Relaxed structures from a DFT study of EtOH adsorbed on bare monoclinic WO3(001)

They can include metastable forms and reference structures, such as a clean host or a free molecule. Learned potentials proposed many of the starting structures, and made any amorphous part.

A slab (C2H6O97W32), relaxed in r2SCAN+rVV10 with the first 64 atoms held:
137
Lattice="10.4162 0 0 -0.0416 10.4161 0 0 0 37" pbc="T T F"
O 4.424 1.112 5
O 9.318 1.441 5.007
O 9.612 6.32 5
O 4.089 6.649 5.007
W 4.149 1.048 6.661
W 9.277 1.123 6.662
O 8.126 4.812 6.746
O 2.88 4.854 6.699
W 4.048 6.331 6.662
W 9.336 6.256 6.661
O 2.897 10.02 6.746
O 8.067 10.062 6.699
O 2.665 2.281 6.782
O 5.561 5.127 6.781
O 7.852 7.489 6.782
O 0.332 10.335 6.781
O 7.856 2.3 7.171
O 0.109 2.528 7.24
O 5.28 2.561 7.194
O 0.368 5.108 7.168
O 2.628 7.508 7.171
O 5.297 7.737 7.24
O 0.051 7.769 7.194
O 5.555 10.316 7.168
W 1.564 3.659 7.407
W 6.673 3.763 7.408
W 6.751 8.867 7.407
W 1.444 8.971 7.408
O 9.296 0.739 8.964
O 3.805 1.02 8.976
O 4.067 5.947 8.964
O 8.992 6.228 8.976
O 1.916 3.687 9.095
O 6.723 4.072 9.104
O 7.103 8.895 9.095
O 1.494 9.28 9.104
W 4.215 0.994 10.665
W 9.344 1.102 10.664
O 0.459 2.131 10.727
O 5.624 2.179 10.667
O 8.207 2.538 10.728
O 0.05 4.708 10.725
W 9.402 6.202 10.665
W 4.115 6.31 10.664
O 5.646 7.339 10.727
O 0.395 7.387 10.667
O 2.978 7.746 10.728
O 5.237 9.916 10.725
O 3.039 2.491 11.233
O 5.211 4.751 11.222
O 2.626 5.152 11.223
O 8.226 7.699 11.233
O -0.018 9.959 11.222
O 7.813 10.36 11.223
W 1.601 3.622 11.293
W 6.707 3.693 11.293
O 7.883 5.107 11.284
W 6.788 8.83 11.293
W 1.478 8.902 11.293
O 2.654 10.315 11.284
O 4.554 1.029 12.857
O 9.432 1.367 12.868
O 9.741 6.237 12.857
O 4.203 6.575 12.868
O 6.737 3.247 12.976
O 1.2 3.586 12.987
O 1.511 8.459 12.977
O 6.388 8.792 12.987
W 9.464 0.913 14.547
W 4.153 0.984 14.548
O 3.066 4.714 14.54
W 4.237 6.119 14.546
O 8.249 9.924 14.542
O 2.72 2.122 14.599
O 8.322 4.667 14.606
O 5.746 5.081 14.611
W 9.341 6.188 14.562
O 7.918 7.341 14.625
O 3.098 9.874 14.598
O 0.514 10.288 14.614
O 7.967 2.082 15.113
O 5.291 2.491 15.124
O 0.494 5.118 15.12
O 2.745 7.29 15.119
O 0.079 7.698 15.135
O 5.674 10.335 15.102
O 0.133 2.435 15.186
W 6.821 3.507 15.174
W 1.541 3.61 15.17
O 5.323 7.645 15.182
W 1.599 8.718 15.171
W 6.723 8.827 15.174
O 9.434 0.521 16.714
O 4.232 5.726 16.719
O 3.837 0.912 16.75
O 1.997 3.569 16.849
O 9.041 6.117 16.752
O 6.871 3.879 16.873
O 7.118 8.84 16.867
O 1.685 9.126 16.868
W 9.499 0.84 18.408
W 4.201 0.965 18.436
W 4.284 6.047 18.413
O 0.465 7.317 18.405
O 0.183 4.661 18.509
W 9.437 6.178 18.451
O 0.483 2.02 18.624
O 5.646 2.082 18.581
O 8.32 2.314 18.633
O 5.661 7.255 18.632
O 3.101 7.525 18.63
O 5.327 9.916 18.708
O 8.271 7.573 18.963
O 0.138 9.873 19.015
O 3.085 2.318 19.074
W 6.923 3.505 19.148
W 1.595 3.574 19.128
O 5.378 4.683 19.055
O 2.815 5.015 19.087
O 8.064 4.964 19.114
W 1.683 8.703 19.095
O 7.995 10.239 19.113
W 6.808 8.774 19.161
O 2.827 10.167 19.187
O 9.975 6.226 20.637
O 1.506 8.253 20.735
O 6.89 3.18 20.809
O 1.255 3.547 20.785
O 6.564 8.655 20.832
H 0.207 6.92 20.865
H 8.638 5.015 21.581
C 9.092 5.987 21.768
H 8.311 6.751 21.763
H 0.249 5.223 23.014
C 9.894 5.993 23.044
H 10.367 6.964 23.206
H 9.236 5.796 23.891

A slab (C2H6O97W32), relaxed in r2SCAN+rVV10 with the first 64 atoms held:
137
Lattice="10.4162 0 0 -0.0416 10.4161 0 0 0 37" pbc="T T F"
O 4.424 1.112 5
O 9.318 1.441 5.007
O 9.612 6.32 5
O 4.089 6.649 5.007
W 4.149 1.048 6.661
W 9.277 1.123 6.662
O 8.126 4.812 6.746
O 2.88 4.854 6.699
W 4.048 6.331 6.662
W 9.336 6.256 6.661
O 2.897 10.02 6.746
O 8.067 10.062 6.699
O 2.665 2.281 6.782
O 5.561 5.127 6.781
O 7.852 7.489 6.782
O 0.332 10.335 6.781
O 7.856 2.3 7.171
O 0.109 2.528 7.24
O 5.28 2.561 7.194
O 0.368 5.108 7.168
O 2.628 7.508 7.171
O 5.297 7.737 7.24
O 0.051 7.769 7.194
O 5.555 10.316 7.168
W 1.564 3.659 7.407
W 6.673 3.763 7.408
W 6.751 8.867 7.407
W 1.444 8.971 7.408
O 9.296 0.739 8.964
O 3.805 1.02 8.976
O 4.067 5.947 8.964
O 8.992 6.228 8.976
O 1.916 3.687 9.095
O 6.723 4.072 9.104
O 7.103 8.895 9.095
O 1.494 9.28 9.104
W 4.215 0.994 10.665
W 9.344 1.102 10.664
O 0.459 2.131 10.727
O 5.624 2.179 10.667
O 8.207 2.538 10.728
O 0.05 4.708 10.725
W 9.402 6.202 10.665
W 4.115 6.31 10.664
O 5.646 7.339 10.727
O 0.395 7.387 10.667
O 2.978 7.746 10.728
O 5.237 9.916 10.725
O 3.039 2.491 11.233
O 5.211 4.751 11.222
O 2.626 5.152 11.223
O 8.226 7.699 11.233
O -0.018 9.959 11.222
O 7.813 10.36 11.223
W 1.601 3.622 11.293
W 6.707 3.693 11.293
O 7.883 5.107 11.284
W 6.788 8.83 11.293
W 1.478 8.902 11.293
O 2.654 10.315 11.284
O 4.554 1.029 12.857
O 9.432 1.367 12.868
O 9.741 6.237 12.857
O 4.203 6.575 12.868
O 6.737 3.248 12.976
O 1.199 3.586 12.987
O 1.51 8.459 12.977
O 6.388 8.792 12.987
W 9.464 0.913 14.547
W 4.152 0.983 14.548
O 3.066 4.714 14.54
W 4.237 6.12 14.546
O 8.249 9.924 14.539
O 2.719 2.122 14.597
O 8.322 4.667 14.609
O 5.746 5.081 14.612
W 9.342 6.188 14.562
O 7.919 7.34 14.627
O 3.097 9.873 14.598
O 0.513 10.287 14.615
O 7.967 2.082 15.113
O 5.291 2.49 15.123
O 0.495 5.118 15.119
O 2.745 7.29 15.118
O 0.079 7.697 15.136
O 5.673 10.334 15.103
O 0.133 2.435 15.186
W 6.82 3.507 15.175
W 1.542 3.609 15.169
O 5.323 7.645 15.182
W 1.599 8.718 15.173
W 6.724 8.827 15.173
O 9.433 0.522 16.713
O 3.832 0.913 16.745
O 4.231 5.729 16.719
O 1.999 3.569 16.848
O 9.045 6.113 16.759
O 6.869 3.878 16.875
O 7.123 8.841 16.864
O 1.683 9.123 16.87
W 9.501 0.844 18.407
W 4.202 0.957 18.43
W 4.284 6.052 18.413
O 0.458 7.319 18.418
O 0.18 4.652 18.509
W 9.438 6.169 18.458
O 0.486 2.019 18.618
O 5.644 2.082 18.58
O 8.322 2.317 18.636
O 5.661 7.256 18.628
O 3.097 7.524 18.637
O 5.328 9.915 18.683
O 8.268 7.573 18.966
O 0.137 9.875 19.02
O 3.087 2.317 19.07
W 6.917 3.502 19.149
W 1.605 3.571 19.123
O 5.377 4.687 19.06
O 2.814 5.015 19.083
O 8.062 4.962 19.118
W 1.678 8.703 19.105
O 7.995 10.244 19.112
W 6.815 8.775 19.155
O 2.828 10.166 19.187
O 9.978 6.211 20.639
O 1.506 8.259 20.746
O 6.886 3.175 20.81
O 1.268 3.541 20.781
O 6.544 8.676 20.822
H 0.168 6.918 20.927
H 9.205 4.49 21.407
H 7.389 6.198 21.484
C 9.402 5.498 21.768
C 8.149 6.17 22.264
H 10.178 5.436 22.532
H 8.344 7.193 22.589
H 7.747 5.607 23.109
